Relaxed structures: Ge/Si0.28125Ge0.71875 on Ge(110)

Each layer is strained to the substrate's lattice, and an alloy is one quasirandom cell.

A superlattice of the two layers (Ge110Si18), relaxed in r2SCAN:
128
Lattice="7.9903 0 0 0 11.3 0 0 0 31.69" pbc="T T T"
Ge 3.996 0.004 1.007
Ge 7.989 0.023 0.973
Ge 1.996 4.231 0.988
Ge 5.995 4.229 1.003
Ge 3.998 5.647 1.001
Ge 7.988 5.653 0.997
Ge 1.995 9.898 1.015
Ge 5.995 9.895 0.995
Ge 0 1.417 2.99
Ge 3.994 1.42 3.001
Ge 1.996 2.834 3
Ge 5.994 2.83 3.008
Ge 0.001 7.059 3
Ge 3.994 7.062 2.999
Ge 1.995 8.479 3.005
Ge 5.995 8.476 2.992
Ge 0 0.003 4.992
Ge 3.994 0.003 4.997
Ge 1.997 4.242 5.001
Ge 5.992 4.242 5.005
Ge -0.001 5.654 5.002
Ge 3.995 5.656 5.002
Ge 1.997 9.889 5.002
Ge 5.992 9.889 4.994
Ge 3.995 1.414 6.996
Ge 7.989 1.414 6.995
Ge 1.997 2.827 6.998
Ge 5.992 2.828 7
Ge 3.995 7.067 6.999
Ge 7.989 7.066 6.999
Ge 1.996 8.479 6.999
Ge 5.993 8.481 6.998
Ge -0.001 0.006 9
Ge 3.994 0.004 8.995
Ge 1.996 4.239 8.997
Ge 5.993 4.239 8.999
Ge 3.995 5.652 8.995
Ge 7.989 5.654 8.997
Ge 1.996 9.892 8.995
Ge 5.992 9.89 9
Ge 0 1.416 11.004
Ge 3.994 1.415 10.993
Ge 1.998 2.831 11
Ge 5.991 2.827 10.998
Ge 0.001 7.065 10.995
Ge 3.993 7.063 10.993
Ge 1.998 8.48 10.991
Ge 5.991 8.476 11
Ge 3.998 0.007 12.992
Ge 7.987 0.001 13.005
Ge 1.997 4.239 13.003
Ge 5.992 4.238 12.995
Ge 3.998 5.66 12.996
Ge 7.986 5.652 12.992
Ge 1.998 9.889 12.989
Ge 5.991 9.887 13.001
Ge 4.005 1.419 14.992
Ge 7.98 1.393 15.024
Ge 1.989 2.813 14.997
Ge 6.001 2.846 15.009
Ge 4.003 7.071 14.998
Ge 7.982 7.057 14.992
Ge 1.989 8.47 14.98
Ge 6.002 8.506 15.026
Si 7.968 0.002 16.992
Ge 1.989 4.213 17.002
Si 6 4.237 16.963
Ge 4.021 5.609 16.964
Ge 7.963 5.642 16.996
Ge 1.961 9.912 16.951
Si 6.029 9.921 16.976
Ge 4.019 11.268 16.963
Si 0.014 1.406 18.903
Ge 3.979 1.406 18.942
Si 1.97 2.766 18.921
Ge 6.02 2.8 18.886
Ge 4.01 7.08 18.914
Si 7.977 7.083 18.922
Ge 1.969 8.454 18.913
Ge 6.024 8.51 18.93
Ge 7.963 0.026 20.888
Ge 1.979 4.202 20.852
Ge 6.011 4.225 20.874
Ge 3.996 5.625 20.877
Ge 7.989 5.665 20.85
Ge 2.015 9.92 20.877
Si 5.98 9.928 20.88
Si 4.024 11.278 20.877
Ge 4.009 1.386 22.827
Ge 1.966 2.773 22.848
Ge 7.981 7.073 22.846
Ge 5.998 8.532 22.846
Si 7.98 1.388 22.878
Ge 6.027 2.81 22.873
Ge 4.006 7.07 22.855
Ge 1.995 8.477 22.85
Si 7.967 0.019 24.811
Ge 1.989 4.205 24.839
Si 6.002 4.227 24.813
Ge 4.024 5.605 24.816
Ge 7.961 5.642 24.841
Ge 1.959 9.918 24.816
Si 6.031 9.924 24.816
Ge 4.021 11.267 24.821
Si 0.014 1.408 26.736
Ge 6.022 2.804 26.742
Ge 3.979 1.411 26.796
Si 1.968 2.768 26.766
Ge 4.01 7.079 26.766
Si 7.977 7.078 26.773
Ge 1.966 8.453 26.772
Ge 6.027 8.51 26.769
Ge 7.965 0.027 28.721
Ge 1.979 4.205 28.695
Ge 6.011 4.23 28.729
Ge 3.992 5.621 28.728
Ge 0.003 5.667 28.707
Ge 2.014 9.92 28.735
Si 5.98 9.929 28.718
Si 4.021 11.274 28.726
Ge 4.001 1.382 30.676
Si 7.988 1.407 30.696
Ge 1.973 2.786 30.694
Ge 6.02 2.792 30.709
Ge 3.998 7.067 30.701
Ge 7.988 7.083 30.698
Ge 2.002 8.487 30.714
Ge 5.988 8.508 30.664
